Relaxed point defects in PtZn2O4 (Imma)

Each is one defect in a periodic cell, named by the atoms that it adds and removes. Nearby atoms may have rearranged, and its site needn't be the most stable one. Unless it was free, the lattice is the bulk crystal's, which may come from another functional.

One Zn vacancy (O48Pt12Zn23, charge -1, atomic moments summing to 0.9 μB), loosely relaxed in r2SCAN:
83
Lattice="-5.8814 0 8.6732 -5.8814 0 -8.6732 -2.9407 -9.1933 -4.3366" pbc="T T T"
Zn -7.386 -4.676 -10.808
O -10.474 -7.665 -8.676
O -7.208 -4.613 -8.656
Pt -5.878 -3.066 -8.67
O -7.132 -7.664 -8.596
Zn -8.808 -4.597 -7.399
O -5.971 -0.073 -6.728
O -11.792 -9.092 -6.605
O -5.845 -9.098 -6.635
O -5.845 -6.23 -6.636
O -5.883 -2.937 -6.639
Zn -10.293 -7.664 -6.53
Zn -7.351 -7.664 -6.505
Zn -4.408 -7.664 -6.479
Zn -7.351 -1.543 -6.505
Zn -4.446 -1.456 -6.471
O -8.856 -9.098 -6.374
O -8.857 -6.229 -6.374
O -8.818 -2.936 -6.37
Zn -5.892 -4.598 -5.61
Pt -8.852 -9.182 -4.357
O -13.354 -7.664 -4.36
O -7.57 -7.662 -4.414
Pt -8.853 -6.142 -4.358
O -7.49 -4.616 -4.353
O -4.28 -4.595 -4.369
O -10.206 -7.663 -4.342
O -4.224 -7.663 -4.333
O -10.187 -4.564 -4.333
Pt -8.818 -3.073 -4.339
Pt -2.939 -3.065 -4.334
O -7.481 -1.539 -4.304
O -4.269 -1.52 -4.319
Pt -8.829 -0.008 -4.297
Zn -5.869 -1.538 -3.062
Zn -11.822 -7.664 -3.032
O -3.029 -6.06 -2.392
O -8.821 -6.027 -2.327
O -8.804 -3.198 -2.325
O -2.943 -3.198 -2.303
Zn -4.405 -7.663 -2.168
Zn -7.315 -4.676 -2.201
Zn -10.291 -4.607 -2.168
Zn -4.41 -4.591 -2.168
O -11.762 -6.027 -2.01
O -11.778 -3.198 -2.01
O -5.878 -3.198 -2.033
O -5.79 -6.06 -1.945
Zn -8.761 -7.664 -1.304
Zn -8.821 -1.567 -1.27
Zn -2.952 -1.538 -1.274
Pt -11.732 -9.182 0.021
O -10.376 -7.664 0.006
O -7.229 -7.663 0.024
Pt -11.733 -6.146 0.02
Pt -5.884 -6.128 0.037
O -10.398 -4.565 -0.004
O -7.225 -4.577 0.004
O -4.541 -4.593 0.033
Pt -5.88 -3.061 -0.002
O -10.414 -1.556 -0.002
O -7.246 -1.567 0.005
O -4.551 -1.518 -0.016
O -1.34 -1.539 -0.032
Zn -8.82 -4.565 1.27
O -5.864 -2.935 2.011
O -5.88 -0.106 2.01
O -5.911 -6.235 2.067
Zn -4.374 -1.456 2.135
Zn -7.351 -7.664 2.168
Zn -7.351 -1.525 2.168
O -8.791 -9.092 2.269
O -8.791 -6.235 2.268
O -8.838 -2.935 2.326
O -8.822 -0.106 2.328
O -2.849 -0.074 2.393
Zn -5.881 -4.566 3.067
Pt -8.813 -6.125 4.296
O -7.474 -4.576 4.334
O -7.456 -1.568 4.333
O -4.284 -1.559 4.341
Zn -5.88 -1.567 5.606
Pt -5.873 -0.01 8.633
